Relaxed structures from a DFT study of the etch step CH2F2(g) → CH2F (on 1 Si) + F (on 1 Si) (CH2F2 breaking its C-F bond) on bare Si(100), with buckled dimers (p(2×2))

They can include metastable forms, forms that only their symmetry keeps from distorting, and reference structures, such as a clean host or a free molecule. Many lattices were held, and may come from another functional. Learned potentials proposed many of the starting structures, and made any amorphous part.

A slab (1 C, 2 F, 18 H and 56 Si atoms), relaxed in r2SCAN+rVV10 with the first 32 atoms held:
77
Lattice="10.8715 0 0 0 10.8715 0 0 0 25" pbc="T T F"
H 0.814 0.797 6.007
H 6.227 0.815 6
H 1.92 1.904 6.007
H 7.338 1.927 6
H 3.515 3.532 6.007
H 8.969 3.509 6
H 4.622 4.638 6.007
H 10.08 4.62 6
H 6.25 6.233 6.007
H 0.791 6.251 6
H 7.356 7.339 6.007
H 1.903 7.362 6
H 3.533 8.945 6
H 8.951 8.968 6.007
H 4.644 10.056 6
H 10.057 10.074 6.007
Si 0 0 6.928
Si 5.436 0 6.928
Si 2.718 2.718 6.928
Si 8.154 2.718 6.928
Si 0 5.436 6.928
Si 5.436 5.436 6.928
Si 2.718 8.154 6.928
Si 8.154 8.154 6.928
Si 4.077 1.359 8.287
Si 9.513 1.359 8.287
Si 1.359 4.077 8.287
Si 6.795 4.077 8.287
Si 4.077 6.795 8.287
Si 9.513 6.795 8.287
Si 1.359 9.513 8.287
Si 6.795 9.513 8.287
Si 8.145 0.011 9.644
Si 5.482 2.673 9.641
Si 10.827 2.762 9.641
Si 2.707 5.445 9.644
Si 8.164 5.425 9.644
Si 0.045 8.107 9.641
Si 5.389 8.201 9.639
Si 2.729 10.861 9.643
Si 1.339 1.381 10.899
Si 4.099 4.056 10.9
Si 6.771 6.819 10.895
Si 9.533 9.49 10.9
Si 6.817 1.34 11.097
Si 9.494 4.096 11.097
Si 1.378 6.772 11.098
Si 4.056 9.533 11.097
Si 2.722 2.714 12.225
Si 5.436 5.438 12.219
Si 8.152 8.154 12.219
Si 0.005 10.868 12.222
Si 8.155 2.72 12.505
Si 10.869 5.434 12.508
Si 2.721 8.147 12.501
Si 5.442 10.868 12.501
Si 6.645 4.095 13.741
Si 9.493 6.944 13.742
Si 9.662 1.349 13.752
Si 4.09 1.508 13.755
Si 1.367 3.926 13.754
Si 4.235 6.801 13.756
Si 6.788 9.353 13.756
Si 1.208 9.498 13.754
Si 2.041 0.675 14.485
Si 3.429 4.742 14.484
Si 8.847 10.159 14.483
Si 7.465 6.123 14.588
Si 0.469 2.246 15.191
Si 5.001 3.17 15.201
Si 5.859 7.73 15.243
Si 10.419 8.588 15.203
H 8.664 3.611 16.385
H 9.972 4.905 16.359
F 8.072 5.523 16.685
C 9.065 4.523 16.833
F 9.245 4.368 18.146

A slab (1 C, 2 F, 18 H and 56 Si atoms), relaxed in r2SCAN+rVV10 with the first 32 atoms held:
77
Lattice="10.8715 0 0 0 10.8715 0 0 0 25" pbc="T T F"
H 0.814 0.797 6.007
H 6.227 0.815 6
H 1.92 1.904 6.007
H 7.338 1.927 6
H 3.515 3.532 6.007
H 8.969 3.509 6
H 4.622 4.638 6.007
H 10.08 4.62 6
H 6.25 6.233 6.007
H 0.791 6.251 6
H 7.356 7.339 6.007
H 1.903 7.362 6
H 3.533 8.945 6
H 8.951 8.968 6.007
H 4.644 10.056 6
H 10.057 10.074 6.007
Si 0 0 6.928
Si 5.436 0 6.928
Si 2.718 2.718 6.928
Si 8.154 2.718 6.928
Si 0 5.436 6.928
Si 5.436 5.436 6.928
Si 2.718 8.154 6.928
Si 8.154 8.154 6.928
Si 4.077 1.359 8.287
Si 9.513 1.359 8.287
Si 1.359 4.077 8.287
Si 6.795 4.077 8.287
Si 4.077 6.795 8.287
Si 9.513 6.795 8.287
Si 1.359 9.513 8.287
Si 6.795 9.513 8.287
Si 8.15 0.012 9.648
Si 5.47 2.678 9.642
Si 10.825 2.765 9.635
Si 2.706 5.439 9.649
Si 8.156 5.432 9.647
Si 0.04 8.124 9.644
Si 5.393 8.197 9.636
Si 2.738 10.851 9.635
Si 1.344 1.372 10.873
Si 4.103 4.061 10.927
Si 6.763 6.823 10.909
Si 9.525 9.489 10.93
Si 6.811 1.344 11.081
Si 9.492 4.099 11.089
Si 1.376 6.784 11.079
Si 4.065 9.526 11.092
Si 0.022 0.022 12.227
Si 2.7 2.69 12.22
Si 8.152 8.145 12.249
Si 5.439 5.437 12.251
Si 8.112 2.752 12.484
Si 10.843 5.479 12.479
Si 2.741 8.128 12.49
Si 5.465 10.85 12.488
Si 9.562 1.33 13.705
Si 4.127 1.493 13.737
Si 1.394 4.025 13.687
Si 1.235 9.479 13.735
Si 6.683 4.159 13.758
Si 4.249 6.816 13.792
Si 9.435 6.907 13.759
Si 6.77 9.334 13.786
Si 2.172 0.562 14.524
Si 3.462 4.753 14.488
Si 8.832 10.122 14.477
Si 0.501 2.23 14.904
Si 7.607 5.985 14.948
Si 10.427 8.574 15.146
Si 5.026 3.167 15.155
Si 5.889 7.699 15.27
F 8.123 5.469 16.397
C 0.21 2.657 16.738
H 10.334 3.453 16.843
H 10.758 1.787 17.32
F 1.419 3.118 17.277

A slab (1 C, 2 F, 18 H and 56 Si atoms), relaxed in r2SCAN+rVV10 with the first 32 atoms held:
77
Lattice="10.8715 0 0 0 10.8715 0 0 0 25" pbc="T T F"
H 0.814 0.797 6.007
H 6.227 0.815 6
H 1.92 1.904 6.007
H 7.338 1.927 6
H 3.515 3.532 6.007
H 8.969 3.509 6
H 4.622 4.638 6.007
H 10.08 4.62 6
H 6.25 6.233 6.007
H 0.791 6.251 6
H 7.356 7.339 6.007
H 1.903 7.362 6
H 3.533 8.945 6
H 8.951 8.968 6.007
H 4.644 10.056 6
H 10.057 10.074 6.007
Si 0 0 6.928
Si 5.436 0 6.928
Si 2.718 2.718 6.928
Si 8.154 2.718 6.928
Si 0 5.436 6.928
Si 5.436 5.436 6.928
Si 2.718 8.154 6.928
Si 8.154 8.154 6.928
Si 4.077 1.359 8.287
Si 9.513 1.359 8.287
Si 1.359 4.077 8.287
Si 6.795 4.077 8.287
Si 4.077 6.795 8.287
Si 9.513 6.795 8.287
Si 1.359 9.513 8.287
Si 6.795 9.513 8.287
Si 8.142 0.009 9.643
Si 5.482 2.67 9.641
Si 10.826 2.765 9.642
Si 2.709 5.444 9.645
Si 8.165 5.426 9.642
Si 0.046 8.106 9.641
Si 5.39 8.2 9.642
Si 2.728 10.863 9.644
Si 1.337 1.383 10.9
Si 4.101 4.051 10.9
Si 6.776 6.817 10.896
Si 9.533 9.488 10.895
Si 6.814 1.336 11.099
Si 9.491 4.099 11.099
Si 1.382 6.774 11.098
Si 4.054 9.534 11.099
Si 2.719 2.717 12.23
Si 5.442 5.435 12.218
Si 8.155 8.152 12.225
Si 0 10.866 12.216
Si 5.431 0.001 12.509
Si 8.152 2.717 12.503
Si 0.002 5.436 12.505
Si 2.718 8.154 12.507
Si 9.665 1.359 13.746
Si 4.229 6.788 13.743
Si 4.078 1.511 13.768
Si 1.356 3.927 13.761
Si 6.644 4.072 13.757
Si 9.52 6.946 13.759
Si 6.788 9.359 13.756
Si 1.209 9.518 13.751
Si 2.019 0.7 14.494
Si 3.414 4.738 14.489
Si 7.462 6.129 14.479
Si 8.847 10.176 14.476
Si 0.438 2.271 15.211
Si 4.989 3.168 15.224
Si 5.885 7.692 15.2
Si 10.422 8.614 15.206
F 2.406 7.059 16.533
F 2.976 9.192 16.635
C 2.712 8.083 17.387
H 3.616 7.814 17.937
H 1.837 8.284 18.009

A slab (1 C, 2 F, 18 H and 56 Si atoms), relaxed in r2SCAN+rVV10 with the first 32 atoms held:
77
Lattice="10.8715 0 0 0 10.8715 0 0 0 25" pbc="T T F"
H 0.814 0.797 6.007
H 6.227 0.815 6
H 1.92 1.904 6.007
H 7.338 1.927 6
H 3.515 3.532 6.007
H 8.969 3.509 6
H 4.622 4.638 6.007
H 10.08 4.62 6
H 6.25 6.233 6.007
H 0.791 6.251 6
H 7.356 7.339 6.007
H 1.903 7.362 6
H 3.533 8.945 6
H 8.951 8.968 6.007
H 4.644 10.056 6
H 10.057 10.074 6.007
Si 0 0 6.928
Si 5.436 0 6.928
Si 2.718 2.718 6.928
Si 8.154 2.718 6.928
Si 0 5.436 6.928
Si 5.436 5.436 6.928
Si 2.718 8.154 6.928
Si 8.154 8.154 6.928
Si 4.077 1.359 8.287
Si 9.513 1.359 8.287
Si 1.359 4.077 8.287
Si 6.795 4.077 8.287
Si 4.077 6.795 8.287
Si 9.513 6.795 8.287
Si 1.359 9.513 8.287
Si 6.795 9.513 8.287
Si 8.144 0.01 9.644
Si 5.482 2.672 9.642
Si 10.827 2.763 9.641
Si 2.707 5.446 9.644
Si 8.164 5.426 9.644
Si 0.045 8.108 9.642
Si 5.389 8.2 9.64
Si 2.729 10.861 9.643
Si 1.34 1.383 10.898
Si 4.101 4.058 10.899
Si 6.774 6.822 10.897
Si 9.535 9.49 10.901
Si 6.815 1.337 11.099
Si 9.494 4.098 11.097
Si 1.38 6.775 11.099
Si 4.056 9.533 11.098
Si 0.005 0 12.221
Si 2.722 2.719 12.224
Si 5.436 5.442 12.22
Si 8.157 8.153 12.226
Si 8.155 2.718 12.502
Si -0.001 5.437 12.506
Si 2.721 8.152 12.505
Si 5.439 10.866 12.507
Si 6.644 4.087 13.74
Si 9.663 1.355 13.751
Si 4.078 1.505 13.756
Si 1.363 3.93 13.754
Si 4.237 6.804 13.761
Si 9.504 6.943 13.752
Si 6.791 9.352 13.761
Si 1.207 9.508 13.758
Si 2.02 0.694 14.493
Si 3.422 4.746 14.486
Si 8.853 10.162 14.481
Si 7.469 6.119 14.553
Si 0.449 2.273 15.203
Si 4.994 3.167 15.199
Si 5.874 7.716 15.242
Si 10.422 8.593 15.208
H 8.493 3.427 16.463
F 8.209 5.395 16.811
C 8.217 4.085 17.293
H 7.229 3.887 17.716
F 9.157 4.026 18.253

A slab (1 C, 2 F, 18 H and 56 Si atoms), relaxed in r2SCAN+rVV10 with the first 32 atoms held:
77
Lattice="10.8715 0 0 0 10.8715 0 0 0 25" pbc="T T F"
H 0.814 0.797 6.007
H 6.227 0.815 6
H 1.92 1.904 6.007
H 7.338 1.927 6
H 3.515 3.532 6.007
H 8.969 3.509 6
H 4.622 4.638 6.007
H 10.08 4.62 6
H 6.25 6.233 6.007
H 0.791 6.251 6
H 7.356 7.339 6.007
H 1.903 7.362 6
H 3.533 8.945 6
H 8.951 8.968 6.007
H 4.644 10.056 6
H 10.057 10.074 6.007
Si 0 0 6.928
Si 5.436 0 6.928
Si 2.718 2.718 6.928
Si 8.154 2.718 6.928
Si 0 5.436 6.928
Si 5.436 5.436 6.928
Si 2.718 8.154 6.928
Si 8.154 8.154 6.928
Si 4.077 1.359 8.287
Si 9.513 1.359 8.287
Si 1.359 4.077 8.287
Si 6.795 4.077 8.287
Si 4.077 6.795 8.287
Si 9.513 6.795 8.287
Si 1.359 9.513 8.287
Si 6.795 9.513 8.287
Si 8.143 0.01 9.644
Si 5.482 2.671 9.639
Si 10.826 2.763 9.643
Si 2.707 5.446 9.643
Si 8.165 5.426 9.643
Si 0.044 8.109 9.64
Si 5.39 8.2 9.642
Si 2.727 10.862 9.644
Si 1.339 1.382 10.902
Si 4.1 4.053 10.895
Si 6.776 6.818 10.898
Si 9.534 9.49 10.899
Si 6.814 1.338 11.098
Si 9.49 4.098 11.098
Si 1.378 6.776 11.095
Si 4.056 9.537 11.099
Si 10.87 0 12.225
Si 2.717 2.722 12.224
Si 5.438 5.436 12.213
Si 8.153 8.156 12.227
Si 5.431 0.008 12.51
Si 8.148 2.721 12.505
Si 10.869 5.438 12.503
Si 2.715 8.156 12.501
Si 1.362 3.929 13.744
Si 4.224 6.782 13.729
Si 9.658 1.361 13.755
Si 4.077 1.524 13.765
Si 6.633 4.074 13.757
Si 9.513 6.946 13.759
Si 6.792 9.368 13.758
Si 1.211 9.515 13.758
Si 2.017 0.709 14.483
Si 3.39 4.76 14.546
Si 7.452 6.13 14.48
Si 8.853 10.173 14.494
Si 0.446 2.279 15.198
Si 4.992 3.166 15.241
Si 5.873 7.701 15.19
Si 10.428 8.6 15.211
F 2.617 5.616 16.679
H 4.471 5.573 17.474
C 3.474 5.931 17.739
H 3.404 7.009 17.894
F 3.018 5.273 18.82

A slab (1 C, 2 F, 20 H and 56 Si atoms), relaxed in r2SCAN+rVV10 with the first 32 atoms held:
79
Lattice="10.8715 0 0 0 10.8715 0 0 0 25" pbc="T T F"
H 0.814 0.798 6.007
H 6.227 0.815 6
H 1.92 1.904 6.007
H 7.338 1.927 6
H 3.515 3.532 6.007
H 8.969 3.509 6
H 4.622 4.638 6.007
H 10.08 4.62 6
H 6.25 6.233 6.007
H 0.791 6.251 6
H 7.356 7.339 6.007
H 1.903 7.362 6
H 3.533 8.945 6
H 8.951 8.968 6.007
H 4.644 10.056 6
H 10.057 10.074 6.007
Si 0 0 6.928
Si 5.436 0 6.928
Si 2.718 2.718 6.928
Si 8.154 2.718 6.928
Si 0 5.436 6.928
Si 5.436 5.436 6.928
Si 2.718 8.154 6.928
Si 8.154 8.154 6.928
Si 4.077 1.359 8.287
Si 9.513 1.359 8.287
Si 1.359 4.077 8.287
Si 6.795 4.077 8.287
Si 4.077 6.795 8.287
Si 9.513 6.795 8.287
Si 1.359 9.513 8.287
Si 6.795 9.513 8.287
Si 8.141 0.012 9.646
Si 5.467 2.688 9.646
Si 10.833 2.757 9.636
Si 2.707 5.449 9.646
Si 8.171 5.417 9.638
Si 0.03 8.125 9.647
Si 5.395 8.195 9.634
Si 2.736 10.852 9.64
Si 1.346 1.372 10.887
Si 4.089 4.069 10.928
Si 6.778 6.809 10.881
Si 9.521 9.503 10.932
Si 6.805 1.344 11.083
Si 9.502 4.084 11.092
Si 1.374 6.787 11.082
Si 4.066 9.521 11.096
Si 2.738 2.679 12.22
Si 5.471 5.43 12.226
Si 8.159 8.115 12.224
Si 0.036 10.86 12.227
Si 5.428 0.013 12.495
Si 8.139 2.718 12.489
Si 0.002 5.446 12.484
Si 2.705 8.158 12.499
Si 9.614 1.313 13.723
Si 1.41 3.967 13.705
Si 6.678 4.111 13.75
Si 4.18 6.748 13.729
Si 9.475 6.9 13.747
Si 6.832 9.401 13.721
Si 4.03 1.47 13.758
Si 1.252 9.566 13.758
Si 3.482 4.663 14.503
Si 8.917 10.099 14.485
Si 2.255 0.468 14.939
Si 7.694 5.89 14.911
Si 0.559 2.165 14.953
Si 5.988 7.596 14.969
Si 10.478 8.547 15.144
Si 5.044 3.106 15.163
H 2.595 0.121 16.35
F 8.113 5.473 16.416
H 5.613 7.978 16.359
C 0.11 2.728 16.721
H 10.218 3.515 16.726
H 10.63 1.892 17.336
F 1.269 3.249 17.319

A slab (1 C, 2 F, 18 H and 56 Si atoms), relaxed in r2SCAN+rVV10 with the first 32 atoms held:
77
Lattice="10.8715 0 0 0 10.8715 0 0 0 25" pbc="T T F"
H 0.814 0.798 6.007
H 6.227 0.815 6
H 1.92 1.904 6.007
H 7.338 1.927 6
H 3.515 3.532 6.007
H 8.969 3.509 6
H 4.622 4.638 6.007
H 10.08 4.62 6
H 6.25 6.233 6.007
H 0.791 6.251 6
H 7.356 7.339 6.007
H 1.903 7.362 6
H 3.533 8.945 6
H 8.951 8.968 6.007
H 4.644 10.056 6
H 10.057 10.074 6.007
Si 0 0 6.928
Si 5.436 0 6.928
Si 2.718 2.718 6.928
Si 8.154 2.718 6.928
Si 0 5.436 6.928
Si 5.436 5.436 6.928
Si 2.718 8.154 6.928
Si 8.154 8.154 6.928
Si 4.077 1.359 8.287
Si 9.513 1.359 8.287
Si 1.359 4.077 8.287
Si 6.795 4.077 8.287
Si 4.077 6.795 8.287
Si 9.513 6.795 8.287
Si 1.359 9.513 8.287
Si 6.795 9.513 8.287
Si 8.142 0.01 9.645
Si 5.466 2.689 9.644
Si 10.835 2.755 9.639
Si 2.709 5.449 9.645
Si 8.167 5.422 9.645
Si 0.029 8.126 9.646
Si 5.395 8.195 9.637
Si 2.737 10.852 9.64
Si 1.35 1.371 10.893
Si 4.092 4.071 10.93
Si 6.774 6.815 10.898
Si 9.52 9.501 10.934
Si 6.805 1.345 11.077
Si 9.502 4.087 11.092
Si 1.375 6.787 11.077
Si 4.066 9.523 11.096
Si 2.738 2.681 12.224
Si 5.468 5.431 12.243
Si 8.16 8.119 12.24
Si 0.038 10.861 12.231
Si 5.429 0.018 12.491
Si 8.136 2.716 12.484
Si 0.006 5.451 12.48
Si 2.703 8.159 12.495
Si 9.611 1.316 13.715
Si 1.409 3.973 13.701
Si 4.165 6.76 13.744
Si 9.483 6.899 13.749
Si 6.821 9.419 13.736
Si 4.046 1.477 13.759
Si 6.684 4.106 13.752
Si 1.249 9.551 13.759
Si 3.476 4.674 14.504
Si 8.906 10.108 14.485
Si 2.241 0.485 14.872
Si 0.555 2.171 14.947
Si 7.711 5.877 14.904
Si 6.01 7.577 14.917
Si 10.468 8.551 15.145
Si 5.045 3.116 15.163
F 8.131 5.462 16.407
C 0.071 2.749 16.7
H 10.138 3.494 16.674
H 10.626 1.911 17.331
F 1.192 3.344 17.298
